Relaxed crystal structures

CeP5 (P21/m), relaxed in r2SCAN:
{"group": "P2_1/m", "cell": {"a": 4.928, "b": 9.638, "c": 5.544, "beta": 105.02}, "sites": [["Ce", "2e", 0.0337, 0.25, 0.371], ["P", "2e", 0.29, 0.25, 0.9262], ["P", "4f", 0.2938, 0.5398, 0.3916], ["P", "4f", 0.3802, 0.5905, 0.0378]]}

BP5 (Amm2), relaxed in r2SCAN:
{"group": "Amm2", "cell": {"a": 3.288, "b": 7.148, "c": 8.881}, "sites": [["B", "2a", 0, 0, 0], ["P", "2b", 0.5, 0, 0.1284], ["P", "4e", 0.5, 0.2923, 0.2317], ["P", "4d", 0, 0.253, 0.3977]]}

BaP4S (P21/m), relaxed in r2SCAN:
{"group": "P2_1/m", "cell": {"a": 5.482, "b": 9.798, "c": 5.714, "beta": 103.5}, "sites": [["Ba", "2e", 0.0552, 0.25, 0.3808], ["S", "2e", 0.3425, 0.25, 0.9497], ["P", "4f", 0.3252, 0.5463, 0.3965], ["P", "4f", 0.3742, 0.5827, 0.0462]]}

SiP2 (P-3m1), relaxed in r2SCAN:
{"group": "P-3m1", "cell": {"a": 3.49, "c": 4.301}, "sites": [["Si", "1a", 0, 0, 0], ["P", "2d", "1/3", "2/3", 0.3157]]}

SiP2 (Pa-3), relaxed in HSE06:
{"group": "Pa-3", "cell": {"a": 5.692}, "sites": [["Si", "4a", 0, 0, 0], ["P", "8c", 0.391, 0.391, 0.391]]}

KP3S2 (P21/m), relaxed in r2SCAN:
{"group": "P2_1/m", "cell": {"a": 5.69, "b": 9.794, "c": 5.624, "beta": 98.61}, "sites": [["K", "2e", 0.0077, 0.25, 0.3598], ["P", "2e", 0.3358, 0.25, 0.9136], ["S", "4f", 0.332, 0.5253, 0.3951], ["P", "4f", 0.3981, 0.5911, 0.0526]]}

LiP3S2 (P21/m), relaxed in r2SCAN:
{"group": "P2_1/m", "cell": {"a": 5.162, "b": 9.589, "c": 5.425, "beta": 109.05}, "sites": [["Li", "2e", 1.1456, 0.25, 0.2725], ["P", "2e", 0.3144, 0.25, 0.8428], ["S", "4f", 0.2979, 0.512, 0.3677], ["P", "4f", 0.3739, 0.5897, 0.0304]]}

LiP3S2 (P-3m1), relaxed in r2SCAN:
{"group": "P-3m1", "cell": {"a": 3.491, "c": 8.876}, "sites": [["Li", "1a", 0, 0, 0], ["S", "2d", "1/3", "2/3", 0.1844], ["P", "2d", "1/3", "2/3", 0.651], ["P", "1b", 0, 0, 0.5]]}
